Relaxed structures from a DFT study of these cases:
- RuO4 adsorbed on a full inhibitor layer of benzaldehyde (bound by benzaldehyde → C7H5O* + ½ H2; 2.5 per nm²) on bare Ru(0001)
- the reaction RuO4 → RuO3* + O* at a full inhibitor layer of benzaldehyde (bound by benzaldehyde → C7H5O* + ½ H2; 2.5 per nm²) on bare Ru(0001)
- RuO4 adsorbed on a full inhibitor layer of benzaldehyde (bound by benzaldehyde → C7H5O* + ½ H2; 2.5 per nm²), less one molecule per cell, on bare Ru(0001)

They can include metastable forms and reference structures, such as a clean host or a free molecule. Learned potentials proposed many of the starting structures, and made any amorphous part.

A slab (C21H15O7Ru101), relaxed in r2SCAN+rVV10 with the first 50 atoms held:
144
Lattice="13.485 0 0 -6.7425 11.6784 0 0 0 22.5" pbc="T T F"
Ru 0 1.557 6
Ru 2.697 1.557 6
Ru 5.394 1.557 6
Ru 8.091 1.557 6
Ru 10.788 1.557 6
Ru -1.349 3.893 6
Ru 1.348 3.893 6
Ru 4.045 3.893 6
Ru 6.742 3.893 6
Ru 9.439 3.893 6
Ru -2.697 6.229 6
Ru 0 6.229 6
Ru 2.697 6.229 6
Ru 5.394 6.229 6
Ru 8.091 6.229 6
Ru -4.046 8.564 6
Ru -1.349 8.564 6
Ru 1.348 8.564 6
Ru 4.045 8.564 6
Ru 6.742 8.564 6
Ru -5.394 10.9 6
Ru -2.697 10.9 6
Ru 0 10.9 6
Ru 2.697 10.9 6
Ru 5.394 10.9 6
Ru 1.348 0.779 8.126
Ru 4.045 0.779 8.126
Ru 6.742 0.779 8.126
Ru 9.439 0.779 8.126
Ru 12.136 0.779 8.126
Ru 0 3.114 8.126
Ru 2.697 3.114 8.126
Ru 5.394 3.114 8.126
Ru 8.091 3.114 8.126
Ru 10.788 3.114 8.126
Ru -1.349 5.45 8.126
Ru 1.348 5.45 8.126
Ru 4.045 5.45 8.126
Ru 6.742 5.45 8.126
Ru 9.439 5.45 8.126
Ru -2.697 7.786 8.126
Ru 0 7.786 8.126
Ru 2.697 7.786 8.126
Ru 5.394 7.786 8.126
Ru 8.091 7.786 8.126
Ru -4.046 10.121 8.126
Ru -1.349 10.121 8.126
Ru 1.348 10.121 8.126
Ru 4.045 10.121 8.126
Ru 6.742 10.121 8.126
Ru 2.703 1.548 10.246
Ru 8.088 1.55 10.222
Ru 0.021 1.564 10.243
Ru 5.404 1.559 10.235
Ru 10.784 1.557 10.246
Ru -1.343 3.883 10.235
Ru 4.053 3.892 10.241
Ru 6.757 3.896 10.237
Ru 9.446 3.897 10.239
Ru -2.695 6.247 10.231
Ru 0.012 6.219 10.239
Ru 2.712 6.226 10.241
Ru 5.393 6.227 10.242
Ru 8.089 6.23 10.234
Ru -1.342 8.561 10.229
Ru 1.358 8.551 10.235
Ru 4.045 8.567 10.243
Ru 6.744 8.566 10.242
Ru -5.398 10.903 10.233
Ru 2.698 10.903 10.246
Ru 5.388 10.908 10.238
Ru 1.353 3.894 10.255
Ru -4.035 8.551 10.271
Ru -2.69 10.886 10.265
Ru -0.016 10.875 10.265
Ru 1.389 0.732 12.314
Ru 4.13 0.823 12.312
Ru 6.75 0.767 12.267
Ru 9.412 0.788 12.341
Ru 12.158 0.772 12.316
Ru 5.433 3.11 12.293
Ru 8.114 3.091 12.303
Ru 10.775 3.098 12.321
Ru -1.378 5.407 12.31
Ru 4.034 5.474 12.269
Ru 9.44 5.486 12.331
Ru -2.698 7.737 12.341
Ru 0.05 7.726 12.314
Ru 2.695 7.778 12.267
Ru 5.384 7.76 12.278
Ru 6.717 10.128 12.293
Ru 0.049 3.091 12.384
Ru 2.715 3.109 12.368
Ru 1.377 5.483 12.378
Ru 6.742 5.471 12.367
Ru 8.078 7.82 12.357
Ru -4.096 10.14 12.369
Ru -1.365 10.115 12.408
Ru 1.345 10.094 12.377
Ru 4.005 10.11 12.382
O -1.255 8.426 13.554
C 7.102 3.704 13.958
C -1.347 4.191 13.969
O -4.664 11.131 14.026
C 5.337 11.23 13.968
O 4.451 0.89 14.247
O 5.989 3.181 14.344
O 11.21 3.397 14.382
C 0.044 4.049 14.411
C 7.514 5.045 14.388
O 6.281 10.446 14.352
C 3.948 11.039 14.405
C 8.393 0.261 14.499
C 9.79 0.504 14.471
C 2.056 2.631 14.55
C 0.613 2.746 14.532
C 2.882 3.78 14.522
C 2.281 5.1 14.519
C 0.872 5.243 14.489
C 8.93 5.378 14.465
C 6.504 6.055 14.496
C 9.297 6.746 14.541
C 6.917 7.435 14.485
C 8.298 7.783 14.539
C 2.023 9.488 14.54
C 3.457 9.698 14.516
C 1.132 10.591 14.534
Ru -2.852 10.832 14.501
H 7.725 1.065 14.801
H 10.188 1.445 14.829
H 3.914 3.674 14.836
H 9.612 4.62 14.83
H 5.508 5.792 14.835
H 6.213 8.215 14.762
H 2.499 1.698 14.869
H 0.007 1.915 14.871
H 2.883 5.934 14.868
H 0.402 6.148 14.856
H -3.187 7.01 14.87
H 1.642 8.53 14.88
H -4.924 8.77 14.9
H 4.11 8.915 14.882
H 0.117 10.438 14.881
O -2.281 9.849 15.743

A slab (C21H15O7Ru101), relaxed in r2SCAN+rVV10 with the first 50 atoms held:
144
Lattice="13.485 0 0 -6.7425 11.6784 0 0 0 22.5" pbc="T T F"
Ru 0 1.557 6
Ru 2.697 1.557 6
Ru 5.394 1.557 6
Ru 8.091 1.557 6
Ru 10.788 1.557 6
Ru -1.349 3.893 6
Ru 1.348 3.893 6
Ru 4.045 3.893 6
Ru 6.742 3.893 6
Ru 9.439 3.893 6
Ru -2.697 6.229 6
Ru 0 6.229 6
Ru 2.697 6.229 6
Ru 5.394 6.229 6
Ru 8.091 6.229 6
Ru -4.046 8.564 6
Ru -1.349 8.564 6
Ru 1.348 8.564 6
Ru 4.045 8.564 6
Ru 6.742 8.564 6
Ru -5.394 10.9 6
Ru -2.697 10.9 6
Ru 0 10.9 6
Ru 2.697 10.9 6
Ru 5.394 10.9 6
Ru 1.348 0.779 8.126
Ru 4.045 0.779 8.126
Ru 6.742 0.779 8.126
Ru 9.439 0.779 8.126
Ru 12.136 0.779 8.126
Ru 0 3.114 8.126
Ru 2.697 3.114 8.126
Ru 5.394 3.114 8.126
Ru 8.091 3.114 8.126
Ru 10.788 3.114 8.126
Ru -1.349 5.45 8.126
Ru 1.348 5.45 8.126
Ru 4.045 5.45 8.126
Ru 6.742 5.45 8.126
Ru 9.439 5.45 8.126
Ru -2.697 7.786 8.126
Ru 0 7.786 8.126
Ru 2.697 7.786 8.126
Ru 5.394 7.786 8.126
Ru 8.091 7.786 8.126
Ru -4.046 10.121 8.126
Ru -1.349 10.121 8.126
Ru 1.348 10.121 8.126
Ru 4.045 10.121 8.126
Ru 6.742 10.121 8.126
Ru 0.011 1.561 10.224
Ru 2.69 1.556 10.227
Ru 5.388 1.558 10.23
Ru 8.099 1.551 10.212
Ru 10.784 1.558 10.239
Ru 4.043 3.891 10.244
Ru 6.755 3.888 10.239
Ru 9.445 3.897 10.239
Ru -2.708 6.225 10.22
Ru 2.707 6.229 10.247
Ru 5.385 6.229 10.238
Ru 8.088 6.23 10.244
Ru -1.341 8.576 10.229
Ru 1.351 8.559 10.234
Ru 4.047 8.566 10.24
Ru 6.738 8.563 10.248
Ru 0.013 10.887 10.232
Ru 5.391 10.906 10.238
Ru -1.347 3.904 10.257
Ru 1.348 3.9 10.265
Ru 0.009 6.226 10.256
Ru -4.052 8.57 10.259
Ru -5.386 10.896 10.261
Ru -2.694 10.884 10.263
Ru 2.699 10.9 10.259
Ru 1.393 0.775 12.266
Ru 4.104 0.761 12.295
Ru 6.697 0.752 12.273
Ru 12.176 0.774 12.303
Ru 5.402 3.104 12.294
Ru 8.092 3.056 12.307
Ru 10.769 3.089 12.324
Ru 4.023 5.471 12.269
Ru 9.407 5.453 12.343
Ru -2.63 7.75 12.281
Ru -0.065 7.777 12.325
Ru 2.702 7.784 12.269
Ru 5.372 7.751 12.282
Ru 8.067 7.798 12.348
Ru 6.772 10.136 12.307
Ru 9.406 0.777 12.356
Ru 0.042 3.083 12.389
Ru 2.721 3.074 12.391
Ru 6.726 5.443 12.351
Ru -1.388 5.457 12.37
Ru 1.394 5.457 12.385
Ru -4.057 10.12 12.389
Ru 1.375 10.062 12.407
Ru 4.032 10.103 12.382
Ru -1.329 10.181 12.47
O 5.391 0.138 13.696
C -1.328 4.101 13.944
O -1.385 7.501 13.9
C 7.009 3.578 13.957
C 5.478 11.248 13.954
O -3.705 10.109 14.317
O 5.906 3.053 14.358
O 11.197 3.365 14.382
C 0.056 3.978 14.407
C 7.396 4.931 14.372
O 6.476 10.543 14.366
C 4.094 11.023 14.394
C 8.565 0.288 14.536
C 9.955 0.5 14.478
C 2.076 2.554 14.546
C 0.629 2.672 14.524
C 2.892 3.717 14.528
C 2.282 5.034 14.527
C 0.875 5.18 14.486
C 8.807 5.265 14.474
C 6.379 5.935 14.484
C 6.78 7.314 14.474
C 8.159 7.664 14.532
C 3.586 9.69 14.521
C 9.155 6.626 14.561
Ru -2.135 9.222 14.591
C 2.148 9.506 14.559
C 1.282 10.627 14.553
H 10.383 1.437 14.812
H 9.492 4.511 14.844
H 5.377 5.662 14.796
H 6.072 8.091 14.752
H 7.913 1.091 14.86
H 2.514 1.622 14.892
H 0.022 1.843 14.866
H 3.919 3.627 14.858
H 2.88 5.867 14.886
H 0.399 6.083 14.854
H -3.331 6.883 14.893
H 1.748 8.561 14.914
H 8.42 8.655 14.881
H 4.225 8.897 14.888
H 0.278 10.504 14.928
O -1.154 9.369 15.965

A slab (C21H15O7Ru101), relaxed in r2SCAN+rVV10 with the first 50 atoms held:
144
Lattice="13.485 0 0 -6.7425 11.6784 0 0 0 22.5" pbc="T T F"
Ru 0 1.557 6
Ru 2.697 1.557 6
Ru 5.394 1.557 6
Ru 8.091 1.557 6
Ru 10.788 1.557 6
Ru -1.349 3.893 6
Ru 1.348 3.893 6
Ru 4.045 3.893 6
Ru 6.742 3.893 6
Ru 9.439 3.893 6
Ru -2.697 6.229 6
Ru 0 6.229 6
Ru 2.697 6.229 6
Ru 5.394 6.229 6
Ru 8.091 6.229 6
Ru -4.046 8.564 6
Ru -1.349 8.564 6
Ru 1.348 8.564 6
Ru 4.045 8.564 6
Ru 6.742 8.564 6
Ru -5.394 10.9 6
Ru -2.697 10.9 6
Ru 0 10.9 6
Ru 2.697 10.9 6
Ru 5.394 10.9 6
Ru 1.348 0.779 8.126
Ru 4.045 0.779 8.126
Ru 6.742 0.779 8.126
Ru 9.439 0.779 8.126
Ru 12.136 0.779 8.126
Ru 0 3.114 8.126
Ru 2.697 3.114 8.126
Ru 5.394 3.114 8.126
Ru 8.091 3.114 8.126
Ru 10.788 3.114 8.126
Ru -1.349 5.45 8.126
Ru 1.348 5.45 8.126
Ru 4.045 5.45 8.126
Ru 6.742 5.45 8.126
Ru 9.439 5.45 8.126
Ru -2.697 7.786 8.126
Ru 0 7.786 8.126
Ru 2.697 7.786 8.126
Ru 5.394 7.786 8.126
Ru 8.091 7.786 8.126
Ru -4.046 10.121 8.126
Ru -1.349 10.121 8.126
Ru 1.348 10.121 8.126
Ru 4.045 10.121 8.126
Ru 6.742 10.121 8.126
Ru 8.083 1.546 10.241
Ru 0.01 1.569 10.228
Ru 2.702 1.56 10.241
Ru 5.388 1.568 10.242
Ru 10.781 1.567 10.244
Ru -1.346 3.9 10.24
Ru 4.05 3.898 10.248
Ru 6.754 3.893 10.243
Ru 9.443 3.9 10.242
Ru -2.7 6.238 10.24
Ru 2.713 6.229 10.249
Ru 5.391 6.229 10.242
Ru 8.086 6.234 10.241
Ru -1.347 8.549 10.218
Ru 1.348 8.554 10.244
Ru 4.047 8.569 10.244
Ru 6.74 8.572 10.246
Ru -2.698 10.899 10.24
Ru 0.001 10.886 10.242
Ru 5.389 10.912 10.239
Ru 1.354 3.901 10.258
Ru 0.008 6.224 10.255
Ru -4.043 8.558 10.258
Ru -5.393 10.897 10.253
Ru 2.699 10.903 10.25
Ru 1.367 0.789 12.264
Ru 4.105 0.765 12.277
Ru 6.717 0.753 12.272
Ru 12.162 0.791 12.302
Ru 5.417 3.105 12.31
Ru 8.114 3.078 12.313
Ru 10.774 3.111 12.329
Ru -1.372 5.453 12.336
Ru 4.034 5.481 12.277
Ru 9.432 5.483 12.33
Ru -2.65 7.797 12.314
Ru -0.046 7.794 12.303
Ru 2.719 7.787 12.274
Ru 5.38 7.76 12.278
Ru -1.348 10.133 12.337
Ru -4.075 10.168 12.343
Ru 6.752 10.154 12.308
Ru 9.423 0.79 12.354
Ru 0.04 3.112 12.383
Ru 2.729 3.079 12.385
Ru 1.381 5.476 12.366
Ru 6.737 5.462 12.364
Ru 8.066 7.822 12.353
Ru 1.378 10.077 12.389
Ru 4.033 10.115 12.384
O -1.475 8.703 13.846
O -1.562 11.563 13.859
C 7.08 3.653 13.967
C -1.322 4.2 13.973
C 5.426 11.277 13.96
O -4.001 10.509 14.234
O 5.974 3.121 14.367
O 11.223 3.413 14.38
C 0.068 4.022 14.406
C 7.484 5.005 14.383
O 6.428 10.568 14.36
C 4.045 11.029 14.401
C 8.475 0.201 14.524
C 9.861 0.474 14.482
C 2.038 2.527 14.538
C 0.597 2.698 14.519
C 2.899 3.657 14.531
C 2.337 4.992 14.514
C 0.933 5.192 14.481
C 8.9 5.34 14.467
C 6.476 6.017 14.496
C 9.264 6.705 14.537
C 6.889 7.397 14.483
C 8.27 7.745 14.528
C 2.158 9.432 14.519
C 3.586 9.675 14.513
C 1.243 10.519 14.526
H 7.79 0.982 14.837
H 10.243 1.423 14.839
H 9.585 4.583 14.829
H 5.479 5.755 14.833
H 6.188 8.177 14.766
H 2.438 1.572 14.862
H -0.039 1.89 14.86
H 3.922 3.536 14.863
H 2.968 5.808 14.857
H 0.5 6.108 14.869
H -3.216 6.963 14.857
H 1.797 8.462 14.852
H -4.946 8.741 14.859
H 4.251 8.905 14.882
H 0.234 10.35 14.885
Ru -2.336 10.104 15.011
O -2.206 9.912 16.66

A slab (C21H15O7Ru101), relaxed in r2SCAN+rVV10 with the first 50 atoms held:
144
Lattice="13.485 0 0 -6.7425 11.6784 0 0 0 22.5" pbc="T T F"
Ru 0 1.557 6
Ru 2.697 1.557 6
Ru 5.394 1.557 6
Ru 8.091 1.557 6
Ru 10.788 1.557 6
Ru -1.349 3.893 6
Ru 1.348 3.893 6
Ru 4.045 3.893 6
Ru 6.742 3.893 6
Ru 9.439 3.893 6
Ru -2.697 6.229 6
Ru 0 6.229 6
Ru 2.697 6.229 6
Ru 5.394 6.229 6
Ru 8.091 6.229 6
Ru -4.046 8.564 6
Ru -1.349 8.564 6
Ru 1.348 8.564 6
Ru 4.045 8.564 6
Ru 6.742 8.564 6
Ru -5.394 10.9 6
Ru -2.697 10.9 6
Ru 0 10.9 6
Ru 2.697 10.9 6
Ru 5.394 10.9 6
Ru 1.348 0.779 8.126
Ru 4.045 0.779 8.126
Ru 6.742 0.779 8.126
Ru 9.439 0.779 8.126
Ru 12.136 0.779 8.126
Ru 0 3.114 8.126
Ru 2.697 3.114 8.126
Ru 5.394 3.114 8.126
Ru 8.091 3.114 8.126
Ru 10.788 3.114 8.126
Ru -1.349 5.45 8.126
Ru 1.348 5.45 8.126
Ru 4.045 5.45 8.126
Ru 6.742 5.45 8.126
Ru 9.439 5.45 8.126
Ru -2.697 7.786 8.126
Ru 0 7.786 8.126
Ru 2.697 7.786 8.126
Ru 5.394 7.786 8.126
Ru 8.091 7.786 8.126
Ru -4.046 10.121 8.126
Ru -1.349 10.121 8.126
Ru 1.348 10.121 8.126
Ru 4.045 10.121 8.126
Ru 6.742 10.121 8.126
Ru 5.394 1.546 10.235
Ru 8.091 1.547 10.238
Ru 2.703 1.561 10.229
Ru 10.784 1.56 10.241
Ru -1.345 3.902 10.24
Ru 4.047 3.883 10.242
Ru 6.757 3.886 10.241
Ru 9.442 3.896 10.242
Ru -2.702 6.229 10.248
Ru 0.002 6.218 10.241
Ru 2.707 6.228 10.244
Ru 5.388 6.232 10.232
Ru 8.091 6.227 10.245
Ru -1.347 8.535 10.236
Ru -4.041 8.552 10.24
Ru 1.354 8.56 10.222
Ru 4.05 8.57 10.239
Ru 6.744 8.568 10.243
Ru -5.387 10.898 10.233
Ru 0.025 10.9 10.241
Ru 5.389 10.914 10.236
Ru 0.013 1.568 10.25
Ru 1.349 3.899 10.261
Ru -2.713 10.904 10.251
Ru 2.7 10.901 10.261
Ru 6.669 0.746 12.316
Ru 1.415 0.753 12.262
Ru 12.188 0.789 12.313
Ru 5.4 3.092 12.288
Ru 8.098 3.073 12.326
Ru 10.775 3.106 12.324
Ru -1.385 5.495 12.347
Ru 4.025 5.48 12.259
Ru 6.72 5.454 12.349
Ru 9.405 5.451 12.343
Ru -0.021 7.764 12.275
Ru 2.716 7.794 12.26
Ru 5.381 7.755 12.275
Ru 8.051 7.81 12.345
Ru -1.229 10.038 12.271
Ru 6.765 10.137 12.293
Ru 4.078 0.822 12.433
Ru 9.42 0.785 12.366
Ru 0.042 3.113 12.386
Ru 2.71 3.12 12.396
Ru 1.384 5.481 12.377
Ru -2.651 7.84 12.354
Ru -4.072 10.094 12.402
Ru 1.36 10.075 12.413
Ru 4.048 10.112 12.378
O -3.882 11.575 13.831
O -3.196 9.057 13.922
O 5.386 0.606 13.965
C 7.007 3.633 13.964
C -1.358 4.226 13.964
C 5.529 11.255 13.96
O 5.876 3.157 14.344
O 11.203 3.431 14.382
C 0.037 4.106 14.409
C 7.403 4.977 14.379
O 6.509 10.525 14.364
C 4.142 11.035 14.391
C 10.008 0.514 14.491
C 0.642 2.821 14.539
C 2.883 3.914 14.522
C 2.246 5.219 14.511
C 0.835 5.32 14.482
C 8.808 5.321 14.488
C 6.37 5.966 14.481
C 6.755 7.345 14.478
C 8.127 7.707 14.55
C 2.203 9.516 14.549
C 3.638 9.699 14.512
Ru -2.149 10.576 14.509
C 8.62 0.305 14.556
C 2.091 2.741 14.566
C 9.137 6.686 14.587
C 1.341 10.64 14.553
H 6.041 8.117 14.749
H 10.442 1.45 14.82
H 3.916 3.841 14.841
H 5.371 5.678 14.788
H 0.338 6.218 14.833
H 7.971 1.103 14.893
H 2.546 1.818 14.903
H 0.055 1.977 14.88
H 9.499 4.57 14.852
H 2.825 6.069 14.86
H -3.356 6.965 14.914
H 1.806 8.571 14.906
H 8.369 8.699 14.9
H 4.275 8.908 14.883
H 0.35 10.503 14.947
O -1.408 10.044 15.924
